Relaxed structures from a DFT study of ClF adsorbed on bare Cu(111)

They can include metastable forms and reference structures, such as a clean host or a free molecule. Learned potentials proposed many of the starting structures, and made any amorphous part.

A slab (ClCu64F), relaxed in r2SCAN+rVV10 with the first 32 atoms held:
66
Lattice="10.07 0 0 -5.035 8.7209 0 0 0 23" pbc="T T F"
Cu 0 1.454 5
Cu 2.518 1.454 5
Cu 5.035 1.454 5
Cu 7.553 1.454 5
Cu -1.259 3.634 5
Cu 1.259 3.634 5
Cu 3.776 3.634 5
Cu 6.294 3.634 5
Cu -2.518 5.814 5
Cu 0 5.814 5
Cu 2.518 5.814 5
Cu 5.035 5.814 5
Cu -3.776 7.994 5
Cu -1.259 7.994 5
Cu 1.259 7.994 5
Cu 3.776 7.994 5
Cu 1.259 0.727 7.056
Cu 3.776 0.727 7.056
Cu 6.294 0.727 7.056
Cu 8.811 0.727 7.056
Cu 0 2.907 7.056
Cu 2.518 2.907 7.056
Cu 5.035 2.907 7.056
Cu 7.553 2.907 7.056
Cu -1.259 5.087 7.056
Cu 1.259 5.087 7.056
Cu 3.776 5.087 7.056
Cu 6.294 5.087 7.056
Cu -2.518 7.267 7.056
Cu 0 7.267 7.056
Cu 2.518 7.267 7.056
Cu 5.035 7.267 7.056
Cu 2.484 0.029 9.103
Cu 5.011 0.014 9.09
Cu 7.527 0.014 9.081
Cu 10.037 0.03 9.101
Cu 1.228 2.196 9.11
Cu 3.733 2.192 9.111
Cu 6.267 2.195 9.083
Cu 8.793 2.206 9.127
Cu -0.023 4.37 9.126
Cu 2.48 4.374 9.104
Cu 5.006 4.379 9.079
Cu 7.533 4.377 9.104
Cu -1.286 6.545 9.104
Cu 6.28 6.549 9.105
Cu 1.216 6.552 9.116
Cu 3.75 6.559 9.076
Cu 5.009 1.47 11.122
Cu 7.494 1.453 11.111
Cu -1.333 3.599 11.143
Cu 6.229 3.634 11.095
Cu 1.272 3.679 11.142
Cu 3.773 3.674 11.105
Cu 4.987 5.837 11.118
Cu 2.508 5.852 11.113
Cu -3.823 7.995 11.099
Cu -1.282 8.035 11.092
Cu 1.234 8.029 11.121
Cu 3.73 8.004 11.113
Cu -0.06 1.432 11.172
Cu 2.512 1.456 11.174
Cu -2.603 5.86 11.157
Cu 0.021 5.88 11.162
F -1.252 5.082 12.542
Cl 1.188 2.251 12.994

A slab (ClCu64F), relaxed in r2SCAN+rVV10 with the first 32 atoms held:
66
Lattice="10.07 0 0 -5.035 8.7209 0 0 0 23" pbc="T T F"
Cu 0 1.454 5
Cu 2.518 1.454 5
Cu 5.035 1.454 5
Cu 7.553 1.454 5
Cu -1.259 3.634 5
Cu 1.259 3.634 5
Cu 3.776 3.634 5
Cu 6.294 3.634 5
Cu -2.518 5.814 5
Cu 0 5.814 5
Cu 2.518 5.814 5
Cu 5.035 5.814 5
Cu -3.776 7.994 5
Cu -1.259 7.994 5
Cu 1.259 7.994 5
Cu 3.776 7.994 5
Cu 1.259 0.727 7.056
Cu 3.776 0.727 7.056
Cu 6.294 0.727 7.056
Cu 8.811 0.727 7.056
Cu 0 2.907 7.056
Cu 2.518 2.907 7.056
Cu 5.035 2.907 7.056
Cu 7.553 2.907 7.056
Cu -1.259 5.087 7.056
Cu 1.259 5.087 7.056
Cu 3.776 5.087 7.056
Cu 6.294 5.087 7.056
Cu -2.518 7.267 7.056
Cu 0 7.267 7.056
Cu 2.518 7.267 7.056
Cu 5.035 7.267 7.056
Cu 2.499 0.005 9.122
Cu 4.99 0.009 9.138
Cu 7.509 0.014 9.097
Cu 10.061 0.008 9.108
Cu 1.23 2.195 9.082
Cu 3.763 2.187 9.11
Cu 6.256 2.186 9.097
Cu 8.777 2.195 9.074
Cu -0.03 4.375 9.081
Cu 2.487 4.375 9.087
Cu 5.01 4.378 9.089
Cu 7.523 4.398 9.111
Cu -1.292 6.568 9.121
Cu 1.23 6.572 9.106
Cu 3.753 6.557 9.088
Cu 6.272 6.56 9.111
Cu -0.047 1.49 11.113
Cu 2.458 1.518 11.09
Cu 7.544 1.492 11.094
Cu -1.285 3.639 11.113
Cu 1.224 3.653 11.124
Cu 3.734 3.667 11.123
Cu 6.254 3.65 11.103
Cu -0.009 5.787 11.088
Cu 2.493 5.82 11.121
Cu 4.975 5.817 11.102
Cu 3.736 8.013 11.106
Cu 4.999 1.531 11.172
Cu -2.554 5.776 11.174
Cu -3.863 8.049 11.175
Cu -1.292 8.011 11.198
Cu 1.27 7.978 11.165
F 5.177 0.114 12.611
Cl -2.694 7.208 13.004

A slab (ClCu64F), relaxed in rev-vdW-DF2 with the first 32 atoms held:
66
Lattice="10.204 0 0 -5.102 8.8369 0 0 0 23.3059" pbc="T T F"
Cu 0 1.473 5.066
Cu 2.551 1.473 5.066
Cu 5.102 1.473 5.066
Cu 7.653 1.473 5.066
Cu -1.276 3.682 5.066
Cu 1.276 3.682 5.066
Cu 3.826 3.682 5.066
Cu 6.378 3.682 5.066
Cu -2.551 5.891 5.066
Cu 0 5.891 5.066
Cu 2.551 5.891 5.066
Cu 5.102 5.891 5.066
Cu -3.826 8.1 5.066
Cu -1.276 8.1 5.066
Cu 1.276 8.1 5.066
Cu 3.826 8.1 5.066
Cu 1.276 0.737 7.15
Cu 3.826 0.737 7.15
Cu 6.378 0.737 7.15
Cu 8.928 0.737 7.15
Cu 0 2.946 7.15
Cu 2.551 2.946 7.15
Cu 5.102 2.946 7.15
Cu 7.653 2.946 7.15
Cu -1.276 5.155 7.15
Cu 1.276 5.155 7.15
Cu 3.826 5.155 7.15
Cu 6.378 5.155 7.15
Cu -2.551 7.364 7.15
Cu 0 7.364 7.15
Cu 2.552 7.364 7.15
Cu 5.102 7.364 7.15
Cu 2.519 0.028 9.222
Cu 5.08 0.013 9.209
Cu 7.63 0.012 9.201
Cu 10.174 0.029 9.22
Cu 1.247 2.224 9.229
Cu 3.785 2.22 9.23
Cu 6.352 2.222 9.202
Cu 8.912 2.234 9.246
Cu -0.022 4.427 9.247
Cu 2.515 4.43 9.223
Cu 5.075 4.436 9.198
Cu 7.636 4.434 9.224
Cu -1.301 6.63 9.225
Cu 1.234 6.637 9.235
Cu 3.802 6.645 9.195
Cu 6.365 6.635 9.223
Cu 6.316 3.681 11.242
Cu -3.871 8.1 11.246
Cu -1.296 8.14 11.24
Cu -0.059 1.448 11.316
Cu 2.551 1.472 11.318
Cu 5.079 1.488 11.271
Cu 7.597 1.47 11.26
Cu -1.347 3.642 11.289
Cu 1.293 3.728 11.286
Cu 3.827 3.72 11.252
Cu -2.637 5.938 11.302
Cu 2.545 5.928 11.262
Cu 5.057 5.913 11.267
Cu 0.027 5.958 11.309
Cu 1.254 8.134 11.271
Cu 3.783 8.109 11.262
F -1.265 5.147 12.708
Cl 1.209 2.278 13.15

A slab (ClCu64F), relaxed in vdW-DF2 with the first 32 atoms held:
66
Lattice="10.6168 0 0 -5.3084 9.1944 0 0 0 24.2489" pbc="T T F"
Cu 0 1.533 5.271
Cu 2.655 1.533 5.271
Cu 5.308 1.533 5.271
Cu 7.963 1.533 5.271
Cu -1.327 3.831 5.271
Cu 1.327 3.831 5.271
Cu 3.981 3.831 5.271
Cu 6.636 3.831 5.271
Cu -2.655 6.13 5.271
Cu 0 6.13 5.271
Cu 2.655 6.13 5.271
Cu 5.308 6.13 5.271
Cu -3.981 8.428 5.271
Cu -1.327 8.428 5.271
Cu 1.327 8.428 5.271
Cu 3.981 8.428 5.271
Cu 1.327 0.766 7.439
Cu 3.981 0.766 7.439
Cu 6.636 0.766 7.439
Cu 9.289 0.766 7.439
Cu 0 3.065 7.439
Cu 2.655 3.065 7.439
Cu 5.308 3.065 7.439
Cu 7.963 3.065 7.439
Cu -1.327 5.363 7.439
Cu 1.327 5.363 7.439
Cu 3.981 5.363 7.439
Cu 6.636 5.363 7.439
Cu -2.655 7.662 7.439
Cu 0 7.662 7.439
Cu 2.655 7.662 7.439
Cu 5.308 7.662 7.439
Cu -0.015 0.027 9.588
Cu 2.634 0.022 9.591
Cu 5.303 0.004 9.572
Cu -1.324 2.316 9.619
Cu 1.31 2.306 9.613
Cu 3.95 2.302 9.602
Cu 6.624 2.301 9.565
Cu -2.651 4.606 9.6
Cu -0.008 4.593 9.64
Cu 2.628 4.598 9.593
Cu 5.298 4.609 9.556
Cu -3.973 6.89 9.585
Cu -1.335 6.884 9.605
Cu 1.296 6.894 9.604
Cu 3.973 6.907 9.554
Cu 2.645 9.193 9.561
Cu 5.308 1.534 11.731
Cu 7.915 1.502 11.715
Cu -1.411 3.716 11.745
Cu 6.582 3.808 11.691
Cu 1.4 3.894 11.747
Cu 4.02 3.865 11.702
Cu 5.276 6.142 11.723
Cu 2.687 6.162 11.719
Cu -4.013 8.413 11.692
Cu 3.955 8.419 11.718
Cu -1.322 8.464 11.689
Cu 1.333 8.46 11.729
Cu -0.062 1.463 11.785
Cu 2.699 1.506 11.771
Cu -2.77 6.191 11.767
Cu 0.103 6.225 11.78
F -1.295 5.333 13.091
Cl 1.268 2.383 13.674

A slab (ClCu64F), relaxed in RPBE with the first 32 atoms held:
66
Lattice="10.3882 0 0 -5.1941 8.9965 0 0 0 23.7268" pbc="T T F"
Cu 0 1.5 5.158
Cu 2.598 1.5 5.158
Cu 5.194 1.5 5.158
Cu 7.792 1.5 5.158
Cu -1.299 3.749 5.158
Cu 1.299 3.749 5.158
Cu 3.895 3.749 5.158
Cu 6.493 3.749 5.158
Cu -2.598 5.998 5.158
Cu 0 5.998 5.158
Cu 2.598 5.998 5.158
Cu 5.194 5.998 5.158
Cu -3.895 8.247 5.158
Cu -1.299 8.247 5.158
Cu 1.299 8.247 5.158
Cu 3.895 8.247 5.158
Cu 1.299 0.75 7.279
Cu 3.895 0.75 7.279
Cu 6.493 0.75 7.279
Cu 9.089 0.75 7.279
Cu 0 2.999 7.279
Cu 2.598 2.999 7.279
Cu 5.194 2.999 7.279
Cu 7.792 2.999 7.279
Cu -1.299 5.248 7.279
Cu 1.299 5.248 7.279
Cu 3.895 5.248 7.279
Cu 6.493 5.248 7.279
Cu -2.598 7.497 7.279
Cu 0 7.497 7.279
Cu 2.598 7.497 7.279
Cu 5.194 7.497 7.279
Cu 2.564 0.03 9.387
Cu 5.173 0.013 9.37
Cu 7.767 0.012 9.362
Cu 10.357 0.033 9.386
Cu -1.312 2.276 9.416
Cu 1.269 2.264 9.394
Cu 3.852 2.259 9.396
Cu 6.468 2.262 9.364
Cu -0.02 4.505 9.417
Cu 2.558 4.507 9.39
Cu 5.166 4.516 9.358
Cu 7.774 4.514 9.388
Cu -1.324 6.749 9.388
Cu 1.254 6.755 9.399
Cu 3.87 6.765 9.357
Cu 6.481 6.753 9.385
Cu 6.428 3.745 11.433
Cu 3.899 3.789 11.444
Cu -3.942 8.242 11.437
Cu -1.317 8.29 11.43
Cu -0.057 1.476 11.524
Cu 2.597 1.498 11.52
Cu 5.173 1.514 11.464
Cu 7.736 1.497 11.453
Cu -1.376 3.714 11.49
Cu 1.32 3.787 11.495
Cu -2.686 6.046 11.497
Cu 2.59 6.034 11.455
Cu 5.147 6.02 11.458
Cu 0.026 6.065 11.508
Cu 1.278 8.28 11.464
Cu 3.851 8.256 11.455
F -1.294 5.248 12.944
Cl 1.245 2.302 13.396

The free adsorbate (ClF), relaxed in rev-vdW-DF2:
2
ClF
F 0.823 -0.006 -0.068
Cl -0.823 0.006 0.068

The free adsorbate (ClF), relaxed in vdW-DF2:
2
ClF
F 0.842 -0.006 -0.07
Cl -0.842 0.006 0.07

The free adsorbate (ClF), relaxed in RPBE:
2
ClF
F 0.827 -0.006 -0.068
Cl -0.827 0.006 0.068
